Relaxed surfaces of MgHgS2 (P-4m2)

Miller indices refer to the conventional cell with roughly a = 4.2 Å, c = 5.8 Å. A slab's termination, or an adsorbate's site, needn't be the most stable one. Unless it was free, the lattice is the bulk crystal's, which may come from another functional.

A (001) slab (6 Hg, 6 Mg and 12 S atoms), relaxed in r2SCAN:
24
Lattice="5.8282 0 0 0 5.8282 0 0 0 31.4553" pbc="T T F"
Hg 2.914 0 8.385
S 4.549 1.635 8.628
S 1.279 4.193 8.628
Mg 0 0 10.004
Mg 2.914 2.914 10.004
S 1.488 1.426 11.35
S 4.34 4.402 11.35
Hg 0 2.914 12.8
Hg 2.914 0 12.946
S 4.396 1.482 14.398
S 1.432 4.346 14.398
Mg 0 0 15.728
Mg 2.914 2.914 15.728
S 1.482 1.432 17.057
S 4.346 4.396 17.057
Hg 0 2.914 18.509
Hg 2.914 0 18.655
S 4.402 1.488 20.105
S 1.426 4.34 20.105
Mg 0 0 21.451
Mg 2.914 2.914 21.451
S 1.635 1.279 22.827
S 4.193 4.549 22.827
Hg 0 2.914 23.07

A (001) slab (3 Hg, 3 Mg and 6 S atoms), relaxed in r2SCAN with the first 4 atoms held:
12
Lattice="4.1212 0 0 0 4.1212 0 0 0 29.9295" pbc="T T F"
Hg 2.061 2.061 12.872
S 2.061 0 14.398
Mg 0 0 15.728
S 0 2.061 17.058
Hg 2.061 2.061 7.058
S 2.061 0 8.637
Mg 0 0 10.015
S 0 2.061 11.312
Hg 2.061 2.061 18.636
S 2.061 0 20.102
Mg 0 0 21.519
S 0 2.061 22.76
